Relaxed structures from a DFT study of the fcc Rh(111) / Al-terminated θ-CuAl2(110) junction

They can include metastable forms and reference structures, such as a clean host or a free molecule. Learned potentials proposed many of the starting structures, and made any amorphous part.

The stack (Al10Cu6Rh15), relaxed in r2SCAN under constraints:
31
Lattice="4.765 0 0 -2.42 4.1045 0 0 0 34" pbc="T T F"
Rh 0.768 1.344 6.5
Rh 3.138 2.712 6.5
Rh 0.743 4.081 6.5
Rh 3.947 1.349 8.67
Rh 1.552 2.717 8.67
Rh -0.843 4.085 8.67
Rh 2.358 1.353 10.804
Rh -0.032 2.719 10.804
Rh 2.338 4.093 10.814
Rh 0.752 1.315 13.005
Rh 3.11 2.772 12.968
Rh 0.808 4.087 12.967
Rh 2.445 1.365 15.059
Rh -0.064 2.798 15.059
Rh 0.004 0.006 15.847
Al 1.175 2.055 16.979
Cu 2.392 0.011 17.386
Cu -1.204 2.065 17.386
Al 0.005 0.008 18.346
Al 2.354 1.394 19.574
Al 0.007 2.735 19.574
Al 0.011 0.015 20.978
Cu 2.393 0.014 21.721
Cu -1.2 2.067 21.721
Al 1.183 2.067 22.525
Al 3.618 0.676 23.871
Al -1.252 3.458 23.871
Al 1.183 2.067 25.217
Cu 2.393 0.015 26.028
Cu -1.199 2.067 26.028
Al 0.011 0.015 26.84

The stack (Al10Cu6Rh15), relaxed in r2SCAN under constraints:
31
Lattice="4.765 0 0 -2.42 4.1045 0 0 0 34" pbc="T T F"
Rh 0.768 1.344 6.5
Rh 3.138 2.712 6.5
Rh 0.743 4.081 6.5
Rh 3.947 1.349 8.67
Rh 1.552 2.717 8.67
Rh -0.843 4.085 8.67
Rh 2.366 1.352 10.809
Rh -0.046 2.725 10.804
Rh 2.34 4.096 10.813
Rh 0.772 1.393 12.964
Rh 3.106 2.728 13.018
Rh 0.751 4.06 12.974
Rh 1.633 0.065 15.075
Rh -0.753 1.306 15.074
Rh 1.596 2.739 15.849
Al -0.79 2.737 17.008
Cu 0.425 0.685 17.376
Cu 2.808 0.684 17.4
Al 1.595 2.737 18.348
Al 1.617 0.005 19.569
Al -0.761 1.365 19.568
Al 1.607 2.736 20.973
Cu 2.817 0.683 21.71
Cu -0.775 2.735 21.711
Al 0.435 0.683 22.506
Al 2.765 2.074 23.852
Al 0.45 3.397 23.852
Al 0.435 0.683 25.199
Cu 2.818 0.683 26.01
Cu -0.775 2.735 26.01
Al 1.608 2.735 26.821

One of the parted halves (Rh15), relaxed in r2SCAN with the first 6 atoms held:
15
Lattice="4.765 0 0 -2.42 4.1045 0 0 0 34" pbc="T T F"
Rh 0.768 1.344 6.5
Rh 3.138 2.712 6.5
Rh 0.743 4.081 6.5
Rh 3.947 1.349 8.67
Rh 1.552 2.717 8.67
Rh -0.843 4.085 8.67
Rh 2.363 1.355 10.828
Rh -0.034 2.723 10.828
Rh 2.338 4.091 10.828
Rh 0.776 1.361 12.993
Rh 3.145 2.729 12.995
Rh 0.75 4.097 12.994
Rh 3.953 1.368 15.111
Rh 1.564 2.737 15.111
Rh -0.834 4.101 15.112

One of the parted halves (Rh15, net moment 3.8 μB), relaxed in r2SCAN with the first 6 atoms held:
15
Lattice="4.765 0 0 -2.42 4.1045 0 0 0 34" pbc="T T F"
Rh 0.768 1.344 6.5
Rh 3.138 2.712 6.5
Rh 0.743 4.081 6.5
Rh 3.947 1.349 8.67
Rh 1.552 2.717 8.67
Rh -0.843 4.085 8.67
Rh 2.362 1.354 10.83
Rh -0.034 2.722 10.83
Rh 2.337 4.09 10.83
Rh 0.776 1.36 12.995
Rh 3.146 2.728 12.995
Rh 0.751 4.096 12.995
Rh 3.956 1.366 15.118
Rh 1.561 2.734 15.118
Rh -0.834 4.102 15.118

One of the parted halves (Al10Cu6), relaxed in r2SCAN with the first 7 atoms held:
16
Lattice="4.765 0 0 -2.42 4.1045 0 0 0 34" pbc="T T F"
Al 1.183 2.067 22.525
Al 3.618 0.676 23.871
Al -1.252 3.458 23.871
Al 1.183 2.067 25.217
Cu 2.393 0.015 26.028
Cu -1.199 2.067 26.028
Al 0.011 0.015 26.84
Al 1.185 2.065 16.9
Cu 2.395 0.013 17.445
Cu -1.198 2.065 17.445
Al 0.012 0.013 18.194
Al 2.359 1.395 19.591
Al 0.009 2.737 19.591
Al 0.011 0.015 20.926
Cu 2.393 0.015 21.73
Cu -1.199 2.067 21.73
